Relaxed surfaces of Pt4SnSb3 (P63/mmc)

Miller indices refer to the conventional cell with roughly a = 8.3 Å, c = 5.5 Å. A slab's termination, or an adsorbate's site, needn't be the most stable one. Unless it was free, the lattice is the bulk crystal's, which may come from another functional.

A (10-10) slab (16 Pt, 12 Sb and 4 Sn atoms), relaxed in RPBE with the first 16 atoms held:
32
Lattice="5.5882 0 0 0 8.478 0 0 0 27.746" pbc="T T F"
Sb 1.397 0 6.005
Sn 1.397 4.239 6.002
Pt 0.001 2.089 7.204
Pt 2.794 2.089 7.204
Pt 0.001 6.389 7.204
Pt 2.794 6.389 7.204
Sb 4.191 4.239 8.24
Sn 4.191 0 8.302
Sb 1.397 2.11 9.556
Sb 1.397 6.368 9.556
Pt 0 0 10.785
Pt 2.794 0 10.785
Pt 0 4.239 10.785
Pt 2.794 4.239 10.785
Sb 4.191 2.11 12.014
Sb 4.191 6.368 12.014
Sn 1.397 0 13.208
Sb 1.397 4.239 13.21
Pt 0.01 2.116 14.433
Pt 2.784 2.116 14.433
Pt 0.01 6.362 14.433
Pt 2.784 6.362 14.433
Sb 4.191 0 15.588
Sn 4.191 4.239 15.61
Sb 1.397 2.135 16.943
Sb 1.397 6.343 16.943
Pt 0.002 0 17.978
Pt 2.793 0 17.978
Pt 2.799 4.239 18.002
Pt 5.583 4.239 18.002
Sb 4.191 2.116 19.178
Sb 4.191 6.362 19.178

A (10-10) slab (16 Pt, 12 Sb and 4 Sn atoms), relaxed in RPBE with the first 16 atoms held:
32
Lattice="5.5882 0 0 0 8.478 0 0 0 27.746" pbc="T T F"
Sb 4.191 2.117 6.016
Sb 4.191 6.361 6.016
Pt 0.006 0 7.209
Pt 2.788 0 7.209
Pt 2.796 4.239 7.191
Pt 5.586 4.239 7.191
Sb 1.397 2.136 8.274
Sb 1.397 6.342 8.274
Sb 4.191 0 9.577
Sn 4.191 4.239 9.566
Pt 0 2.119 10.79
Pt 2.794 2.119 10.79
Pt 0 6.358 10.79
Pt 2.794 6.358 10.79
Sn 1.397 0 12.014
Sb 1.397 4.239 12.003
Sb 4.191 2.099 13.206
Sb 4.191 6.379 13.206
Pt 2.8 0 14.444
Pt 5.583 0 14.444
Pt 2.806 4.239 14.422
Pt 5.576 4.239 14.422
Sb 1.397 2.121 15.634
Sb 1.397 6.357 15.634
Sn 4.191 0 16.927
Sb 4.191 4.239 16.974
Pt 0.004 2.093 17.996
Pt 2.79 2.093 17.996
Pt 0.004 6.385 17.996
Pt 2.79 6.385 17.996
Sb 1.397 0 19.194
Sn 1.397 4.239 19.21

A (10-10) slab with H added as an adsorbate (1 H, 32 Pt, 24 Sb and 8 Sn atoms), relaxed in RPBE with the first 32 atoms held:
65
Lattice="5.5882 8.478 0 -5.5882 8.478 0 0 0 27.746" pbc="T T F"
Sb -1.397 6.361 6.016
Sb 4.191 6.361 6.016
Sb -1.397 10.595 6.016
Sb 4.191 10.595 6.016
Pt -2.792 4.239 7.191
Pt -0.002 4.239 7.191
Pt -5.582 8.478 7.209
Pt -2.8 8.478 7.209
Pt 0.006 8.478 7.209
Pt 2.788 8.478 7.209
Pt -2.792 12.717 7.191
Pt -0.002 12.717 7.191
Sb 1.397 2.136 8.274
Sb 1.397 6.342 8.274
Sb 1.397 10.614 8.274
Sb 1.397 14.82 8.274
Sn -1.397 4.239 9.566
Sb -1.397 8.478 9.577
Sb 4.191 8.478 9.577
Sn -1.397 12.717 9.566
Pt 0 2.119 10.79
Pt -2.794 6.358 10.79
Pt 0 6.358 10.79
Pt 2.794 6.358 10.79
Pt -2.794 10.597 10.79
Pt 0 10.597 10.79
Pt 2.794 10.597 10.79
Pt 0 14.836 10.79
Sb 1.397 4.239 12.003
Sn -4.191 8.478 12.014
Sn 1.397 8.478 12.014
Sb 1.397 12.717 12.003
Sb -1.396 6.391 13.21
Sb 4.192 6.359 13.208
Sb -1.396 10.575 13.222
Sb 4.192 10.579 13.209
Pt -2.78 4.252 14.418
Pt -0.013 4.253 14.422
Pt 2.804 8.465 14.431
Pt 5.58 8.465 14.433
Pt -2.795 8.486 14.464
Pt 0.003 8.487 14.466
Pt -2.786 12.697 14.451
Pt -0.007 12.697 14.455
Sb 1.408 6.352 15.642
Sb 1.388 14.83 15.642
Sb 1.373 2.118 15.657
Sb 1.424 10.596 15.658
Sn -1.395 8.469 16.941
Sn 4.193 8.482 16.898
Sb -1.396 4.227 16.953
Sb -1.396 12.717 16.991
Pt -2.795 6.35 17.987
Pt 0.004 6.35 17.988
Pt 2.794 6.417 18.017
Pt -2.809 10.563 18.005
Pt 0.018 10.564 18.007
Pt 0.003 14.895 18.018
Pt 0.012 2.074 18.146
Pt 2.786 10.55 18.144
Sn 1.446 4.261 19.239
H 4.192 10.44 19.22
Sn 1.352 12.739 19.24
Sb -4.13 8.437 19.256
Sb 1.341 8.437 19.257

A (10-10) slab with H added as an adsorbate (1 H, 32 Pt, 24 Sb and 8 Sn atoms), relaxed in RPBE with the first 32 atoms held:
65
Lattice="5.5882 8.478 0 -5.5882 8.478 0 0 0 27.746" pbc="T T F"
Sn 1.397 4.239 6.002
Sb -4.191 8.478 6.005
Sb 1.397 8.478 6.005
Sn 1.397 12.717 6.002
Pt 0.001 2.089 7.204
Pt -2.795 6.389 7.204
Pt 0.001 6.389 7.204
Pt 2.794 6.389 7.204
Pt -2.795 10.567 7.204
Pt 0.001 10.567 7.204
Pt 2.794 10.567 7.204
Pt 0.001 14.867 7.204
Sb -1.397 4.239 8.24
Sb -1.397 12.717 8.24
Sn -1.397 8.478 8.302
Sn 4.191 8.478 8.302
Sb -4.191 6.368 9.556
Sb 1.397 6.368 9.556
Sb -4.191 10.588 9.556
Sb 1.397 10.588 9.556
Pt 0 0 10.785
Pt -2.794 4.239 10.785
Pt 0 4.239 10.785
Pt 2.794 4.239 10.785
Pt -2.794 8.478 10.785
Pt 0 8.478 10.785
Pt 2.794 8.478 10.785
Pt 0 12.717 10.785
Sb -1.397 6.368 12.014
Sb 4.191 6.368 12.014
Sb -1.397 10.588 12.014
Sb 4.191 10.588 12.014
Sb 1.397 4.265 13.214
Sn -4.191 8.478 13.21
Sn 1.397 8.478 13.216
Sb 1.397 12.691 13.214
Pt 0.01 2.133 14.42
Pt -2.804 6.345 14.42
Pt -2.804 10.611 14.42
Pt 0.01 14.823 14.42
Pt 0.006 6.385 14.476
Pt 2.788 6.385 14.476
Pt 0.006 10.571 14.476
Pt 2.788 10.571 14.476
Sn -1.397 4.239 15.617
Sb -1.428 8.478 15.614
Sb 4.222 8.478 15.614
Sn -1.397 12.717 15.617
Sb 1.397 2.133 16.907
Sb 1.397 14.823 16.907
Sb 1.397 6.349 16.974
Sb 1.397 10.607 16.974
Pt 0 4.209 18.003
Pt -2.794 4.269 18.003
Pt -0.01 8.478 18.003
Pt 2.804 8.478 18.003
Pt -2.794 12.687 18.003
Pt 0 12.747 18.003
Pt -5.586 8.478 18.093
Pt -2.796 8.478 18.093
Sb -1.363 6.322 19.226
Sb 4.157 6.322 19.226
H -4.191 8.478 19.204
Sb -1.363 10.634 19.226
Sb 4.157 10.634 19.226

A (10-10) slab with H added as an adsorbate (1 H, 32 Pt, 24 Sb and 8 Sn atoms), relaxed in RPBE with the first 32 atoms held:
65
Lattice="5.5882 8.478 0 -5.5882 8.478 0 0 0 27.746" pbc="T T F"
Sb -1.397 6.361 6.016
Sb 4.191 6.361 6.016
Sb -1.397 10.595 6.016
Sb 4.191 10.595 6.016
Pt -2.792 4.239 7.191
Pt -0.002 4.239 7.191
Pt -5.582 8.478 7.209
Pt -2.8 8.478 7.209
Pt 0.006 8.478 7.209
Pt 2.788 8.478 7.209
Pt -2.792 12.717 7.191
Pt -0.002 12.717 7.191
Sb 1.397 2.136 8.274
Sb 1.397 6.342 8.274
Sb 1.397 10.614 8.274
Sb 1.397 14.82 8.274
Sn -1.397 4.239 9.566
Sb -1.397 8.478 9.577
Sb 4.191 8.478 9.577
Sn -1.397 12.717 9.566
Pt 0 2.119 10.79
Pt -2.794 6.358 10.79
Pt 0 6.358 10.79
Pt 2.794 6.358 10.79
Pt -2.794 10.597 10.79
Pt 0 10.597 10.79
Pt 2.794 10.597 10.79
Pt 0 14.836 10.79
Sb 1.397 4.239 12.003
Sn -4.191 8.478 12.014
Sn 1.397 8.478 12.014
Sb 1.397 12.717 12.003
Sb -1.393 6.374 13.21
Sb 4.187 6.373 13.21
Sb -1.402 10.583 13.21
Sb 4.196 10.582 13.21
Pt -2.783 4.239 14.418
Pt -2.787 8.475 14.442
Pt -0.007 8.481 14.44
Pt 2.802 8.481 14.442
Pt 5.581 8.475 14.44
Pt -0.011 12.717 14.418
Pt -0.008 4.239 14.474
Pt -2.786 12.717 14.474
Sb -4.191 6.361 15.636
Sb 1.397 6.376 15.63
Sb -4.191 10.58 15.63
Sb 1.397 10.595 15.636
Sn -1.395 8.477 16.94
Sn 4.193 8.479 16.94
Sb -1.446 4.239 16.987
Sb -1.347 12.717 16.986
Pt -0.004 2.096 18.006
Pt -2.806 6.385 18.01
Pt -0.004 6.382 18.006
Pt 2.8 6.385 18.002
Pt -2.788 10.571 18.002
Pt 0.013 10.573 18.012
Pt 2.782 10.571 18.01
Pt 0.013 14.861 18.012
Sn 1.399 4.239 19.083
Sb -4.19 8.489 19.214
Sb 1.398 8.467 19.214
Sn 1.399 12.717 19.254
H 1.396 4.239 20.84

A (10-10) slab with CO added as an adsorbate (1 C, 1 O, 32 Pt, 24 Sb and 8 Sn atoms), relaxed in RPBE with the first 32 atoms held:
66
Lattice="5.5882 8.478 0 -5.5882 8.478 0 0 0 27.746" pbc="T T F"
Sb -1.397 6.361 6.016
Sb 4.191 6.361 6.016
Sb -1.397 10.595 6.016
Sb 4.191 10.595 6.016
Pt -2.792 4.239 7.191
Pt -0.002 4.239 7.191
Pt -5.582 8.478 7.209
Pt -2.8 8.478 7.209
Pt 0.006 8.478 7.209
Pt 2.788 8.478 7.209
Pt -2.792 12.717 7.191
Pt -0.002 12.717 7.191
Sb 1.397 2.136 8.274
Sb 1.397 6.342 8.274
Sb 1.397 10.614 8.274
Sb 1.397 14.82 8.274
Sn -1.397 4.239 9.566
Sb -1.397 8.478 9.577
Sb 4.191 8.478 9.577
Sn -1.397 12.717 9.566
Pt 0 2.119 10.79
Pt -2.794 6.358 10.79
Pt 0 6.358 10.79
Pt 2.794 6.358 10.79
Pt -2.794 10.597 10.79
Pt 0 10.597 10.79
Pt 2.794 10.597 10.79
Pt 0 14.836 10.79
Sb 1.397 4.239 12.003
Sn -4.191 8.478 12.014
Sn 1.397 8.478 12.014
Sb 1.397 12.717 12.003
Sb -1.397 6.372 13.208
Sb 4.192 6.38 13.227
Sb -1.397 10.604 13.204
Sb 4.191 10.555 13.212
Pt -0.012 4.219 14.415
Pt -2.781 8.491 14.424
Pt -0.012 8.491 14.425
Pt 2.806 12.696 14.415
Pt 2.801 4.273 14.461
Pt 2.788 8.452 14.47
Pt -0.006 12.751 14.462
Pt 0.007 16.93 14.471
Sb -4.169 10.599 15.628
Sb 1.376 10.599 15.628
Sb -4.154 6.36 15.672
Sb 1.362 6.36 15.671
Sb -1.397 4.267 16.932
Sn -1.397 8.445 16.885
Sn 4.191 8.486 16.939
Sb -1.397 12.714 16.993
Pt 0.001 2.157 17.955
Pt 2.767 6.397 18.022
Pt -2.795 10.499 18.013
Pt 0 10.499 18.013
Pt 2.792 10.635 17.956
Pt 0.026 14.875 18.022
Pt -2.792 6.416 18.314
Pt -0.003 6.416 18.312
Sn 1.511 4.18 19.255
Sb -4.332 8.561 19.282
Sb 1.537 8.561 19.282
Sn 1.282 12.658 19.256
C -1.398 6.46 19.812
O -1.397 6.484 20.994

A (10-10) slab with CO added as an adsorbate (1 C, 1 O, 32 Pt, 24 Sb and 8 Sn atoms), relaxed in RPBE with the first 32 atoms held:
66
Lattice="5.5882 8.478 0 -5.5882 8.478 0 0 0 27.746" pbc="T T F"
Sn 1.397 4.239 6.002
Sb -4.191 8.478 6.005
Sb 1.397 8.478 6.005
Sn 1.397 12.717 6.002
Pt 0.001 2.089 7.204
Pt -2.795 6.389 7.204
Pt 0.001 6.389 7.204
Pt 2.794 6.389 7.204
Pt -2.795 10.567 7.204
Pt 0.001 10.567 7.204
Pt 2.794 10.567 7.204
Pt 0.001 14.867 7.204
Sb -1.397 4.239 8.24
Sb -1.397 12.717 8.24
Sn -1.397 8.478 8.302
Sn 4.191 8.478 8.302
Sb -4.191 6.368 9.556
Sb 1.397 6.368 9.556
Sb -4.191 10.588 9.556
Sb 1.397 10.588 9.556
Pt 0 0 10.785
Pt -2.794 4.239 10.785
Pt 0 4.239 10.785
Pt 2.794 4.239 10.785
Pt -2.794 8.478 10.785
Pt 0 8.478 10.785
Pt 2.794 8.478 10.785
Pt 0 12.717 10.785
Sb -1.397 6.368 12.014
Sb 4.191 6.368 12.014
Sb -1.397 10.588 12.014
Sb 4.191 10.588 12.014
Sb 1.397 4.204 13.214
Sn -4.191 8.477 13.221
Sn 1.397 8.478 13.211
Sb 1.397 12.751 13.214
Pt 0.008 6.34 14.412
Pt 2.786 6.34 14.412
Pt 0.008 10.615 14.412
Pt 2.786 10.615 14.412
Pt 0.005 2.077 14.487
Pt -2.8 6.399 14.487
Pt -2.8 10.555 14.487
Pt 0.006 14.877 14.487
Sn -1.397 4.239 15.61
Sb -1.359 8.477 15.629
Sb 4.153 8.477 15.629
Sn -1.397 12.717 15.61
Sb 1.397 6.358 16.881
Sb 1.397 10.598 16.883
Sb 1.397 2.13 16.982
Sb 1.397 14.823 16.983
Pt 0.002 4.3 17.991
Pt 2.792 4.3 17.991
Pt -2.782 8.477 18.024
Pt 5.576 8.477 18.024
Pt 0.002 12.653 17.993
Pt 2.792 12.653 17.993
Pt 0.006 8.478 18.212
Pt 2.788 8.478 18.212
Sb -1.296 2.194 19.25
Sb -1.496 6.283 19.251
Sb -1.498 10.672 19.25
Sb -1.298 14.761 19.251
C 1.397 8.485 19.734
O 1.397 8.494 20.914

A (10-10) slab with CO added as an adsorbate (1 C, 1 O, 32 Pt, 24 Sb and 8 Sn atoms), relaxed in RPBE with the first 32 atoms held:
66
Lattice="5.5882 8.478 0 -5.5882 8.478 0 0 0 27.746" pbc="T T F"
Sb -1.397 6.361 6.016
Sb 4.191 6.361 6.016
Sb -1.397 10.595 6.016
Sb 4.191 10.595 6.016
Pt -2.792 4.239 7.191
Pt -0.002 4.239 7.191
Pt -5.582 8.478 7.209
Pt -2.8 8.478 7.209
Pt 0.006 8.478 7.209
Pt 2.788 8.478 7.209
Pt -2.792 12.717 7.191
Pt -0.002 12.717 7.191
Sb 1.397 2.136 8.274
Sb 1.397 6.342 8.274
Sb 1.397 10.614 8.274
Sb 1.397 14.82 8.274
Sn -1.397 4.239 9.566
Sb -1.397 8.478 9.577
Sb 4.191 8.478 9.577
Sn -1.397 12.717 9.566
Pt 0 2.119 10.79
Pt -2.794 6.358 10.79
Pt 0 6.358 10.79
Pt 2.794 6.358 10.79
Pt -2.794 10.597 10.79
Pt 0 10.597 10.79
Pt 2.794 10.597 10.79
Pt 0 14.836 10.79
Sb 1.397 4.239 12.003
Sn -4.191 8.478 12.014
Sn 1.397 8.478 12.014
Sb 1.397 12.717 12.003
Sb -1.385 6.386 13.208
Sb 4.2 6.372 13.206
Sb -1.433 10.581 13.22
Sb 4.196 10.58 13.203
Pt -0.001 4.225 14.428
Pt -2.779 4.258 14.4
Pt -5.583 8.474 14.427
Pt -0.007 8.48 14.432
Pt 2.81 8.484 14.44
Pt -0.014 12.727 14.419
Pt -2.797 8.507 14.501
Pt -2.789 12.686 14.497
Sb -4.174 6.359 15.629
Sb 1.437 6.365 15.623
Sb 1.389 10.605 15.593
Sb 1.303 2.116 15.779
Sb -1.307 4.205 16.934
Sn -1.368 8.466 16.937
Sn 4.294 8.563 16.901
Sb -1.373 12.746 16.982
Pt 2.774 10.599 17.909
Pt -2.715 6.292 17.956
Pt 0.076 6.348 17.977
Pt 2.872 6.502 17.967
Pt -2.78 10.566 18.044
Pt 0.011 10.579 17.996
Pt 0.073 14.941 18.004
Pt 0 2.125 18.434
Sb 1.37 8.483 19.189
Sn 1.37 12.733 19.191
Sn 1.673 4.37 19.288
Sb -3.915 8.358 19.272
C -0.669 2.153 20.218
O -1.047 2.144 21.314
